Relaxed structures from a DFT study of the etch step *Al + *NH2 + HCl(g) → *Al-Cl + NH3(g) (HCl turning NH2 into NH3) on AlN(10-10), with one NH2 on each top Al and one H on each top N

They can include metastable forms, forms that only their symmetry keeps from distorting, and reference structures, such as a clean host or a free molecule. Many lattices were held, and may come from another functional. Learned potentials proposed many of the starting structures, and made any amorphous part.

A slab (48 Al, 1 Cl, 37 H and 60 N atoms), relaxed in r2SCAN+rVV10 with the first 72 atoms held:
146
Lattice="10.556 0 0 -4.6852 8.7729 0 0 0 27.5" pbc="T T F"
H 1.182 0.505 6
H 3.919 1.971 6
H 6.657 3.428 6
H -1.161 4.895 6
H 1.577 6.352 6
H 4.315 7.818 6
H 2.739 0.37 6.476
H 5.476 1.83 6.475
H 8.215 3.294 6.476
H 0.396 4.754 6.476
H 3.135 6.218 6.476
H 5.872 7.679 6.476
N 1.778 0.233 6.77
N 4.515 1.695 6.77
N 7.253 3.156 6.77
N -0.566 4.62 6.77
N 2.173 6.081 6.771
N 4.91 7.544 6.77
H 8.093 1.277 7.665
H 0.274 2.738 7.665
H 3.012 4.201 7.665
H 5.75 5.662 7.665
H -2.068 7.125 7.665
H 0.67 8.586 7.665
Al 1.391 0.721 8.49
Al 4.128 2.183 8.49
Al 6.866 3.645 8.49
Al -0.952 5.107 8.49
Al 1.786 6.569 8.49
Al 4.524 8.031 8.49
N 8.298 0.921 8.607
N 0.48 2.384 8.607
N 3.218 3.846 8.607
N 5.956 5.308 8.607
N -1.863 6.77 8.607
N 0.875 8.232 8.607
N 3.023 0.95 9.423
N 5.761 2.412 9.423
N -2.057 3.875 9.423
N 0.681 5.337 9.423
N 3.418 6.799 9.423
N -4.4 8.261 9.423
Al 6.633 0.752 9.457
Al 9.371 2.214 9.457
Al 1.553 3.676 9.457
Al 4.29 5.138 9.457
Al 7.028 6.6 9.457
Al -0.79 8.062 9.457
Al 0.003 0.001 11.213
N 6.924 0.212 11.232
Al 2.741 1.463 11.213
N -0.894 1.674 11.232
Al 5.479 2.925 11.213
N 1.843 3.136 11.232
Al -2.339 4.387 11.213
N 4.581 4.598 11.232
Al 0.398 5.849 11.213
N -3.237 6.06 11.232
Al 3.136 7.311 11.213
N -0.499 7.522 11.232
Al 5.278 0.001 12.131
N 1.648 0.213 12.116
Al 8.016 1.463 12.131
N 4.386 1.676 12.116
Al 0.198 2.925 12.131
N 7.124 3.138 12.116
Al 2.936 4.387 12.131
N -0.694 4.6 12.116
Al 5.673 5.849 12.131
N 2.043 6.062 12.116
Al -2.145 7.311 12.131
N 4.781 7.524 12.116
Al 1.372 0.734 13.908
N 8.293 0.944 13.919
Al 4.104 2.19 13.905
N 0.477 2.406 13.919
Al 6.846 3.654 13.903
N 3.211 3.865 13.915
Al -0.969 5.118 13.903
N 5.951 5.329 13.915
Al 1.765 6.582 13.907
N -1.863 6.793 13.916
Al 4.502 8.046 13.905
N 0.869 8.254 13.92
Al 6.649 0.728 14.823
N 3.016 0.944 14.815
Al -1.166 2.189 14.824
N 5.753 2.403 14.799
Al 1.568 3.653 14.824
N -2.062 3.864 14.797
Al 4.297 5.119 14.803
N 0.674 5.328 14.803
Al -3.511 6.586 14.801
N 3.413 6.796 14.806
Al -0.775 8.042 14.827
N -4.407 8.256 14.805
Al -0.007 0.021 16.588
N 6.925 0.214 16.611
Al 2.719 1.479 16.6
N -0.891 1.67 16.614
Al 5.452 2.939 16.565
N 1.845 3.14 16.612
Al -2.341 4.415 16.563
N 4.573 4.596 16.59
Al 0.393 5.87 16.581
N -3.234 6.063 16.585
Al 3.117 7.336 16.589
N -0.501 7.519 16.613
N 1.658 0.177 17.438
N 4.396 1.655 17.434
N 7.122 3.141 17.395
N -0.681 4.577 17.418
Al 5.68 5.836 17.433
N 2.057 6.043 17.426
N 4.791 7.494 17.431
Al 8.016 1.454 17.54
Al 2.935 4.376 17.54
Al -2.129 7.282 17.548
Al 0.209 2.896 17.564
Al 0.606 8.743 17.558
H 1.474 0.502 18.399
H 4.269 1.98 18.399
H 6.971 3.357 18.381
H -0.906 4.882 18.371
H 1.826 6.45 18.352
H 4.753 7.782 18.426
N 8.02 1.206 19.328
N 0.529 2.433 19.281
N 3.307 3.957 19.293
N 5.9 5.356 19.286
N -1.974 6.666 19.266
N 0.922 8.153 19.25
H 6.882 5.193 19.53
H 2.811 3.139 19.641
H 5.27 4.586 19.561
H 0.072 1.648 19.737
H -1.06 6.571 19.693
H 1.658 8.702 19.699
H 8.544 0.463 19.79
H 8.219 2.03 19.887
H 5.669 6.206 19.87
H 0.158 8.076 19.909
H 0.744 3.116 19.995
H 3.126 4.685 19.981
H -2.577 7.122 19.953
Cl 5.73 8.083 20.544

A slab (48 Al, 1 Cl, 34 H and 59 N atoms), relaxed in r2SCAN+rVV10 with the first 72 atoms held:
142
Lattice="10.556 0 0 -4.6852 8.7729 0 0 0 27.5" pbc="T T F"
H 1.182 0.505 6
H 3.919 1.971 6
H 6.657 3.428 6
H -1.161 4.895 6
H 1.577 6.352 6
H 4.315 7.818 6
H 2.739 0.37 6.476
H 5.476 1.83 6.475
H 8.215 3.294 6.476
H 0.396 4.754 6.476
H 3.135 6.218 6.476
H 5.872 7.679 6.476
N 1.778 0.233 6.77
N 4.515 1.695 6.77
N 7.253 3.156 6.77
N -0.566 4.62 6.77
N 2.173 6.081 6.771
N 4.91 7.544 6.77
H 8.093 1.277 7.665
H 0.274 2.738 7.665
H 3.012 4.201 7.665
H 5.75 5.662 7.665
H -2.068 7.125 7.665
H 0.67 8.586 7.665
Al 1.391 0.721 8.49
Al 4.128 2.183 8.49
Al 6.866 3.645 8.49
Al -0.952 5.107 8.49
Al 1.786 6.569 8.49
Al 4.524 8.031 8.49
N 8.298 0.921 8.607
N 0.48 2.384 8.607
N 3.218 3.846 8.607
N 5.956 5.308 8.607
N -1.863 6.77 8.607
N 0.875 8.232 8.607
N 3.023 0.95 9.423
N 5.761 2.412 9.423
N -2.057 3.875 9.423
N 0.681 5.337 9.423
N 3.418 6.799 9.423
N -4.4 8.261 9.423
Al 6.633 0.752 9.457
Al 9.371 2.214 9.457
Al 1.553 3.676 9.457
Al 4.29 5.138 9.457
Al 7.028 6.6 9.457
Al -0.79 8.062 9.457
Al 0.003 0.001 11.213
N 6.924 0.212 11.232
Al 2.741 1.463 11.213
N -0.894 1.674 11.232
Al 5.479 2.925 11.213
N 1.843 3.136 11.232
Al -2.339 4.387 11.213
N 4.581 4.598 11.232
Al 0.398 5.849 11.213
N -3.237 6.06 11.232
Al 3.136 7.311 11.213
N -0.499 7.522 11.232
Al 5.278 0.001 12.131
N 1.648 0.213 12.116
Al 8.016 1.463 12.131
N 4.386 1.676 12.116
Al 0.198 2.925 12.131
N 7.124 3.138 12.116
Al 2.936 4.387 12.131
N -0.694 4.6 12.116
Al 5.673 5.849 12.131
N 2.043 6.062 12.116
Al -2.145 7.311 12.131
N 4.781 7.524 12.116
Al 1.369 0.732 13.905
N 8.296 0.945 13.916
Al 4.107 2.195 13.903
N 0.476 2.406 13.916
Al 6.844 3.655 13.905
N 3.214 3.868 13.916
Al -0.974 5.119 13.905
N 5.952 5.33 13.921
Al 1.766 6.58 13.905
N -1.868 6.793 13.923
Al 4.502 8.043 13.904
N 0.873 8.255 13.919
Al 6.651 0.734 14.82
N 3.017 0.941 14.801
Al -1.169 2.195 14.817
N 5.752 2.405 14.801
Al 1.568 3.657 14.817
N -2.066 3.87 14.806
Al 4.304 5.118 14.82
N 0.67 5.33 14.8
Al 7.042 6.577 14.821
N 3.412 6.792 14.799
Al -0.77 8.044 14.817
N -4.406 8.251 14.804
Al 10.536 0.024 16.575
N 6.937 0.222 16.603
Al 2.73 1.49 16.575
N -0.888 1.683 16.603
Al 5.461 2.941 16.578
N 1.849 3.141 16.6
Al 8.198 4.399 16.583
N 4.585 4.599 16.604
Al 0.39 5.866 16.578
N -3.232 6.063 16.626
Al 3.118 7.33 16.576
N -0.493 7.527 16.613
N 1.653 0.196 17.42
N 4.395 1.642 17.424
N 7.124 3.115 17.425
N -0.69 4.576 17.424
N 2.053 6.029 17.413
N 4.786 7.503 17.421
Al 8.037 1.456 17.541
Al 0.221 2.907 17.534
Al 2.95 4.372 17.542
Al -2.137 7.321 17.484
Al 5.674 5.829 17.551
Al 0.63 8.755 17.551
H 1.836 6.448 18.337
H 1.444 0.543 18.368
H 4.182 1.985 18.371
H 6.91 3.476 18.367
H -0.834 4.891 18.389
H 4.575 7.852 18.367
N 0.596 2.417 19.248
N 1.089 8.211 19.214
N 8.424 0.985 19.259
N 3.301 3.838 19.252
N 5.972 5.288 19.271
H 9.39 1.088 19.553
H 1.556 2.55 19.554
H 4.264 3.897 19.566
Cl -1.795 6.904 19.595
H 1.997 8.461 19.587
H 6.838 5.6 19.696
H 7.836 1.261 20.035
H -0.011 2.657 20.022
H 2.712 4.134 20.021
H 5.245 5.485 19.95
H 0.44 8.023 19.963

A slab (48 Al, 1 Cl, 34 H and 59 N atoms), relaxed in r2SCAN+rVV10 with the first 72 atoms held:
142
Lattice="10.556 0 0 -4.6852 8.7729 0 0 0 27.5" pbc="T T F"
H 1.182 0.505 6
H 3.919 1.971 6
H 6.657 3.428 6
H -1.161 4.895 6
H 1.577 6.352 6
H 4.315 7.818 6
H 2.739 0.37 6.476
H 5.476 1.83 6.475
H 8.215 3.294 6.476
H 0.396 4.754 6.476
H 3.135 6.218 6.476
H 5.872 7.679 6.476
N 1.778 0.233 6.77
N 4.515 1.695 6.77
N 7.253 3.156 6.77
N -0.566 4.62 6.77
N 2.173 6.081 6.771
N 4.91 7.544 6.77
H 8.093 1.277 7.665
H 0.274 2.738 7.665
H 3.012 4.201 7.665
H 5.75 5.662 7.665
H -2.068 7.125 7.665
H 0.67 8.586 7.665
Al 1.391 0.721 8.49
Al 4.128 2.183 8.49
Al 6.866 3.645 8.49
Al -0.952 5.107 8.49
Al 1.786 6.569 8.49
Al 4.524 8.031 8.49
N 8.298 0.921 8.607
N 0.48 2.384 8.607
N 3.218 3.846 8.607
N 5.956 5.308 8.607
N -1.863 6.77 8.607
N 0.875 8.232 8.607
N 3.023 0.95 9.423
N 5.761 2.412 9.423
N -2.057 3.875 9.423
N 0.681 5.337 9.423
N 3.418 6.799 9.423
N -4.4 8.261 9.423
Al 6.633 0.752 9.457
Al 9.371 2.214 9.457
Al 1.553 3.676 9.457
Al 4.29 5.138 9.457
Al 7.028 6.6 9.457
Al -0.79 8.062 9.457
Al 0.003 0.001 11.213
N 6.924 0.212 11.232
Al 2.741 1.463 11.213
N -0.894 1.674 11.232
Al 5.479 2.925 11.213
N 1.843 3.136 11.232
Al -2.339 4.387 11.213
N 4.581 4.598 11.232
Al 0.398 5.849 11.213
N -3.237 6.06 11.232
Al 3.136 7.311 11.213
N -0.499 7.522 11.232
Al 5.278 0.001 12.131
N 1.648 0.213 12.116
Al 8.016 1.463 12.131
N 4.386 1.676 12.116
Al 0.198 2.925 12.131
N 7.124 3.138 12.116
Al 2.936 4.387 12.131
N -0.694 4.6 12.116
Al 5.673 5.849 12.131
N 2.043 6.062 12.116
Al -2.145 7.311 12.131
N 4.781 7.524 12.116
Al 1.371 0.732 13.903
N 8.296 0.944 13.916
Al 4.109 2.194 13.905
N 0.477 2.406 13.916
Al 6.844 3.655 13.904
N 3.213 3.867 13.916
Al -0.973 5.119 13.906
N 5.952 5.329 13.92
Al 1.765 6.58 13.903
N -1.866 6.792 13.924
Al 4.503 8.041 13.905
N 0.871 8.254 13.92
Al 6.651 0.734 14.819
N 3.018 0.94 14.803
Al -1.169 2.195 14.816
N 5.755 2.405 14.801
Al 1.569 3.656 14.815
N -2.066 3.869 14.804
Al 4.304 5.116 14.819
N 0.672 5.331 14.804
Al 7.041 6.576 14.821
N 3.409 6.789 14.796
Al -0.77 8.042 14.82
N -4.402 8.252 14.799
Al 10.537 0.024 16.571
N 6.928 0.216 16.601
Al 2.73 1.491 16.575
N -0.887 1.685 16.599
Al 5.47 2.944 16.579
N 1.848 3.142 16.6
Al 8.2 4.392 16.584
N 4.583 4.595 16.602
Al 0.391 5.863 16.582
N -3.231 6.055 16.623
Al 3.12 7.329 16.573
N -0.494 7.522 16.623
N 1.655 0.194 17.423
N 4.396 1.654 17.415
N 7.138 3.1 17.432
N -0.688 4.573 17.421
N 2.051 6.037 17.429
N 4.794 7.489 17.393
Al 8.044 1.427 17.544
Al 0.22 2.905 17.529
Al 2.952 4.368 17.542
Al 5.673 5.824 17.547
Al -2.144 7.313 17.487
Al 0.619 8.764 17.545
H 4.591 7.896 18.321
H 1.436 0.543 18.368
H 4.177 1.984 18.365
H 6.922 3.446 18.379
H -0.837 4.88 18.387
H 1.888 6.437 18.367
N 8.434 0.872 19.22
N 0.56 2.421 19.25
N 3.274 3.833 19.257
N 5.93 5.276 19.27
N 0.988 8.292 19.269
H 1.512 2.557 19.577
H 4.233 3.893 19.582
Cl -1.844 6.83 19.595
H 9.321 1.072 19.662
H 6.795 5.556 19.717
H 7.885 0.251 19.794
H 0.249 7.834 19.789
H 6.016 0.262 19.87
H 5.194 5.496 19.932
H -0.065 2.644 20.015
H 2.677 4.143 20.015

A slab (48 Al, 1 Cl, 34 H and 59 N atoms), relaxed in r2SCAN+rVV10 with the first 72 atoms held:
142
Lattice="10.556 0 0 -4.6852 8.7729 0 0 0 27.5" pbc="T T F"
H 1.182 0.505 6
H 3.919 1.971 6
H 6.657 3.428 6
H -1.161 4.895 6
H 1.577 6.352 6
H 4.315 7.818 6
H 2.739 0.37 6.476
H 5.476 1.83 6.475
H 8.215 3.294 6.476
H 0.396 4.754 6.476
H 3.135 6.218 6.476
H 5.872 7.679 6.476
N 1.778 0.233 6.77
N 4.515 1.695 6.77
N 7.253 3.156 6.77
N -0.566 4.62 6.77
N 2.173 6.081 6.771
N 4.91 7.544 6.77
H 8.093 1.277 7.665
H 0.274 2.738 7.665
H 3.012 4.201 7.665
H 5.75 5.662 7.665
H -2.068 7.125 7.665
H 0.67 8.586 7.665
Al 1.391 0.721 8.49
Al 4.128 2.183 8.49
Al 6.866 3.645 8.49
Al -0.952 5.107 8.49
Al 1.786 6.569 8.49
Al 4.524 8.031 8.49
N 8.298 0.921 8.607
N 0.48 2.384 8.607
N 3.218 3.846 8.607
N 5.956 5.308 8.607
N -1.863 6.77 8.607
N 0.875 8.232 8.607
N 3.023 0.95 9.423
N 5.761 2.412 9.423
N -2.057 3.875 9.423
N 0.681 5.337 9.423
N 3.418 6.799 9.423
N -4.4 8.261 9.423
Al 6.633 0.752 9.457
Al 9.371 2.214 9.457
Al 1.553 3.676 9.457
Al 4.29 5.138 9.457
Al 7.028 6.6 9.457
Al -0.79 8.062 9.457
Al 0.003 0.001 11.213
N 6.924 0.212 11.232
Al 2.741 1.463 11.213
N -0.894 1.674 11.232
Al 5.479 2.925 11.213
N 1.843 3.136 11.232
Al -2.339 4.387 11.213
N 4.581 4.598 11.232
Al 0.398 5.849 11.213
N -3.237 6.06 11.232
Al 3.136 7.311 11.213
N -0.499 7.522 11.232
Al 5.278 0.001 12.131
N 1.648 0.213 12.116
Al 8.016 1.463 12.131
N 4.386 1.676 12.116
Al 0.198 2.925 12.131
N 7.124 3.138 12.116
Al 2.936 4.387 12.131
N -0.694 4.6 12.116
Al 5.673 5.849 12.131
N 2.043 6.062 12.116
Al -2.145 7.311 12.131
N 4.781 7.524 12.116
Al 1.37 0.732 13.905
N 8.295 0.945 13.916
Al 4.107 2.196 13.903
N 0.478 2.406 13.918
Al 6.845 3.654 13.906
N 3.212 3.869 13.92
Al -0.974 5.119 13.902
N 5.952 5.327 13.92
Al 1.767 6.579 13.907
N -1.867 6.794 13.92
Al 4.503 8.044 13.902
N 0.873 8.253 13.919
Al 6.65 0.734 14.819
N 3.018 0.943 14.803
Al -1.169 2.195 14.818
N 5.75 2.404 14.8
Al 1.568 3.656 14.822
N -2.062 3.871 14.802
Al 4.305 5.117 14.824
N 0.668 5.327 14.801
Al 7.041 6.578 14.816
N 3.417 6.793 14.797
Al -0.77 8.045 14.815
N -4.407 8.252 14.801
Al 10.534 0.02 16.572
N 6.935 0.222 16.601
Al 2.735 1.49 16.577
N -0.888 1.678 16.602
Al 5.462 2.937 16.578
N 1.849 3.138 16.613
Al 8.2 4.4 16.579
N 4.58 4.593 16.613
Al 0.385 5.868 16.576
N -3.233 6.064 16.615
Al 3.127 7.337 16.572
N -0.5 7.528 16.613
N 1.652 0.198 17.406
N 4.395 1.645 17.437
N 7.132 3.106 17.403
N -0.686 4.571 17.437
N 2.05 6.048 17.384
N 4.8 7.491 17.431
Al 8.034 1.452 17.538
Al 0.22 2.895 17.542
Al 2.936 4.39 17.537
Al -2.144 7.321 17.474
Al 5.682 5.809 17.557
Al 0.628 8.751 17.555
H 6.953 3.52 18.332
H 1.835 6.44 18.319
H 1.435 0.51 18.361
H 4.214 2.01 18.383
H -0.845 4.895 18.397
H 4.575 7.838 18.375
N 5.994 5.187 19.23
N 1.057 8.188 19.218
N 8.39 0.966 19.257
N 0.552 2.358 19.257
N 3.182 3.972 19.305
H 9.349 1.067 19.569
H 1.495 2.284 19.616
Cl -1.89 6.944 19.599
H 1.964 8.415 19.608
H 5.472 4.462 19.699
H 2.312 3.899 19.821
H 3.722 4.671 19.805
H 6.6 5.65 19.891
H 7.783 1.227 20.023
H -0.049 2.612 20.031
H 0.394 7.993 19.952

A slab (48 Al, 1 Cl, 34 H and 59 N atoms), relaxed in r2SCAN+rVV10 with the first 72 atoms held:
142
Lattice="10.556 0 0 -4.6852 8.7729 0 0 0 27.5" pbc="T T F"
H 1.182 0.505 6
H 3.92 1.971 6
H 6.657 3.428 6
H -1.161 4.895 6
H 1.577 6.352 6
H 4.315 7.818 6
H 2.739 0.37 6.476
H 5.476 1.83 6.475
H 8.215 3.294 6.476
H 0.396 4.754 6.476
H 3.135 6.218 6.476
H 5.872 7.679 6.476
N 1.778 0.233 6.77
N 4.515 1.695 6.77
N 7.253 3.156 6.77
N -0.566 4.62 6.77
N 2.173 6.081 6.771
N 4.91 7.544 6.77
H 8.093 1.277 7.665
H 0.274 2.738 7.665
H 3.012 4.201 7.665
H 5.75 5.662 7.665
H -2.068 7.125 7.665
H 0.67 8.586 7.665
Al 1.391 0.721 8.49
Al 4.128 2.183 8.49
Al 6.866 3.645 8.49
Al -0.952 5.107 8.49
Al 1.786 6.569 8.49
Al 4.524 8.031 8.49
N 8.298 0.921 8.608
N 0.48 2.384 8.607
N 3.218 3.846 8.607
N 5.956 5.308 8.607
N -1.863 6.77 8.607
N 0.875 8.232 8.607
N 3.023 0.95 9.423
N 5.761 2.412 9.423
N -2.057 3.875 9.423
N 0.681 5.337 9.423
N 3.418 6.799 9.423
N -4.4 8.261 9.423
Al 6.633 0.752 9.457
Al 9.371 2.214 9.457
Al 1.553 3.676 9.457
Al 4.29 5.138 9.457
Al 7.028 6.6 9.457
Al -0.79 8.062 9.457
Al 0.003 0.001 11.213
N 6.924 0.212 11.232
Al 2.741 1.463 11.213
N -0.894 1.674 11.232
Al 5.479 2.925 11.213
N 1.844 3.136 11.232
Al -2.339 4.387 11.213
N 4.581 4.598 11.232
Al 0.398 5.849 11.213
N -3.237 6.06 11.232
Al 3.136 7.311 11.213
N -0.499 7.522 11.232
Al 5.278 0.001 12.131
N 1.648 0.214 12.116
Al 8.016 1.463 12.131
N 4.386 1.676 12.116
Al 0.198 2.925 12.131
N 7.124 3.138 12.116
Al 2.936 4.387 12.131
N -0.694 4.6 12.116
Al 5.673 5.849 12.131
N 2.043 6.062 12.116
Al -2.145 7.311 12.131
N 4.781 7.524 12.116
Al 1.369 0.732 13.905
N 8.296 0.945 13.917
Al 4.107 2.195 13.904
N 0.476 2.406 13.917
Al 6.844 3.655 13.906
N 3.214 3.868 13.917
Al -0.974 5.119 13.905
N 5.952 5.329 13.921
Al 1.766 6.58 13.905
N -1.868 6.793 13.923
Al 4.502 8.042 13.904
N 0.873 8.255 13.919
Al 6.651 0.734 14.82
N 3.017 0.941 14.8
Al -1.169 2.195 14.818
N 5.752 2.405 14.802
Al 1.568 3.657 14.817
N -2.066 3.87 14.807
Al 4.304 5.117 14.821
N 0.669 5.33 14.801
Al 7.042 6.577 14.821
N 3.412 6.792 14.799
Al -0.769 8.044 14.817
N -4.407 8.251 14.803
Al 10.535 0.024 16.573
N 6.937 0.222 16.603
Al 2.73 1.491 16.573
N -0.889 1.683 16.603
Al 5.461 2.941 16.579
N 1.849 3.142 16.6
Al 8.199 4.399 16.585
N 4.585 4.599 16.605
Al 0.39 5.864 16.58
N -3.231 6.063 16.626
Al 3.118 7.33 16.575
N -0.493 7.526 16.613
N 1.653 0.197 17.413
N 4.394 1.642 17.424
N 7.124 3.115 17.427
N -0.689 4.575 17.43
N 2.053 6.03 17.414
N 4.786 7.503 17.42
Al 8.037 1.455 17.541
Al 0.222 2.904 17.536
Al 2.951 4.373 17.543
Al -2.138 7.324 17.482
Al 5.675 5.829 17.551
Al 0.629 8.755 17.551
H 1.836 6.449 18.338
H 1.443 0.547 18.36
H 4.18 1.983 18.371
H 6.91 3.478 18.368
H -0.834 4.891 18.394
H 4.576 7.85 18.367
N 0.612 2.396 19.242
N 1.09 8.212 19.214
N 8.424 0.982 19.259
N 3.301 3.838 19.253
N 5.973 5.292 19.272
H 9.393 1.068 19.55
H 1.573 2.539 19.542
H 4.264 3.892 19.568
Cl -1.806 6.932 19.597
H 1.999 8.464 19.584
H 6.834 5.615 19.698
H 5.242 5.486 19.947
H 7.845 1.271 20.037
H 0.009 2.595 20.028
H 2.714 4.134 20.023
H 0.442 8.026 19.964

A slab (48 Al, 1 Cl, 34 H and 59 N atoms), relaxed in r2SCAN+rVV10 with the first 72 atoms held:
142
Lattice="10.556 0 0 -4.6852 8.7729 0 0 0 27.5" pbc="T T F"
H 1.182 0.505 6
H 3.919 1.971 6
H 6.657 3.428 6
H -1.161 4.895 6
H 1.577 6.352 6
H 4.315 7.818 6
H 2.739 0.37 6.476
H 5.476 1.83 6.475
H 8.215 3.294 6.476
H 0.396 4.754 6.476
H 3.135 6.218 6.476
H 5.872 7.679 6.476
N 1.778 0.233 6.77
N 4.515 1.695 6.77
N 7.253 3.156 6.77
N -0.566 4.62 6.77
N 2.173 6.081 6.771
N 4.91 7.544 6.77
H 8.093 1.277 7.665
H 0.274 2.738 7.665
H 3.012 4.201 7.665
H 5.75 5.662 7.665
H -2.068 7.125 7.665
H 0.67 8.586 7.665
Al 1.391 0.721 8.49
Al 4.128 2.183 8.49
Al 6.866 3.645 8.49
Al -0.952 5.107 8.49
Al 1.786 6.569 8.49
Al 4.524 8.031 8.49
N 8.298 0.921 8.607
N 0.48 2.384 8.607
N 3.218 3.846 8.607
N 5.956 5.308 8.607
N -1.863 6.77 8.607
N 0.875 8.232 8.607
N 3.023 0.95 9.423
N 5.761 2.412 9.423
N -2.057 3.875 9.423
N 0.681 5.337 9.423
N 3.418 6.799 9.423
N -4.4 8.261 9.423
Al 6.633 0.752 9.457
Al 9.371 2.214 9.457
Al 1.553 3.676 9.457
Al 4.29 5.138 9.457
Al 7.028 6.6 9.457
Al -0.79 8.062 9.457
Al 0.003 0.001 11.213
N 6.924 0.212 11.232
Al 2.741 1.463 11.213
N -0.894 1.674 11.232
Al 5.479 2.925 11.213
N 1.843 3.136 11.232
Al -2.339 4.387 11.213
N 4.581 4.598 11.232
Al 0.398 5.849 11.213
N -3.237 6.06 11.232
Al 3.136 7.311 11.213
N -0.499 7.522 11.232
Al 5.278 0.001 12.131
N 1.648 0.213 12.116
Al 8.016 1.463 12.131
N 4.386 1.676 12.116
Al 0.198 2.925 12.131
N 7.124 3.138 12.116
Al 2.936 4.387 12.131
N -0.694 4.6 12.116
Al 5.673 5.849 12.131
N 2.043 6.062 12.116
Al -2.145 7.311 12.131
N 4.781 7.524 12.116
Al 1.37 0.734 13.902
N 8.293 0.943 13.919
Al 4.108 2.191 13.906
N 0.473 2.405 13.917
Al 6.846 3.657 13.903
N 3.214 3.866 13.918
Al -0.97 5.118 13.906
N 5.95 5.331 13.92
Al 1.765 6.582 13.903
N -1.865 6.791 13.918
Al 4.503 8.044 13.905
N 0.872 8.256 13.919
Al 6.648 0.731 14.822
N 3.014 0.94 14.797
Al -1.171 2.194 14.82
N 5.758 2.408 14.802
Al 1.566 3.654 14.82
N 8.489 3.868 14.801
Al 4.301 5.116 14.815
N 0.678 5.331 14.797
Al -3.509 6.582 14.814
N 3.413 6.792 14.806
Al -0.774 8.042 14.822
N -4.406 8.253 14.804
Al -0.001 0.036 16.575
N 6.926 0.212 16.615
Al 2.725 1.479 16.575
N 9.656 1.674 16.608
Al 5.463 2.939 16.577
N 1.838 3.133 16.601
Al -2.343 4.408 16.578
N 4.581 4.602 16.612
Al 0.393 5.868 16.577
N -3.239 6.064 16.612
Al 3.107 7.329 16.579
N -0.494 7.522 16.606
N 1.66 0.181 17.432
N 4.394 1.651 17.396
N 7.135 3.122 17.433
N -0.676 4.575 17.401
N 2.061 6.033 17.433
N 4.786 7.516 17.416
Al 8.022 1.441 17.542
Al 0.206 2.91 17.541
Al 5.672 5.85 17.466
Al 0.594 8.762 17.544
Al 2.937 4.349 17.555
Al -2.115 7.288 17.555
H 4.189 2.058 18.326
H -0.912 4.969 18.329
H 1.492 0.57 18.373
H 6.952 3.435 18.392
H 1.84 6.396 18.374
H 4.667 7.797 18.391
N 3.189 3.683 19.217
N -1.737 6.682 19.219
N 8.205 1.07 19.316
N 0.453 2.339 19.257
N 0.89 8.262 19.276
H -0.317 1.756 19.581
H 2.521 3.036 19.616
Cl 5.862 5.456 19.596
H 6.339 0.035 19.667
H -0.838 6.822 19.657
H 8.31 0.19 19.8
H 3.731 4.124 19.944
H -2.432 6.467 19.918
H 0.118 8.361 19.926
H 8.113 1.796 20.016
H 0.629 3.018 19.989
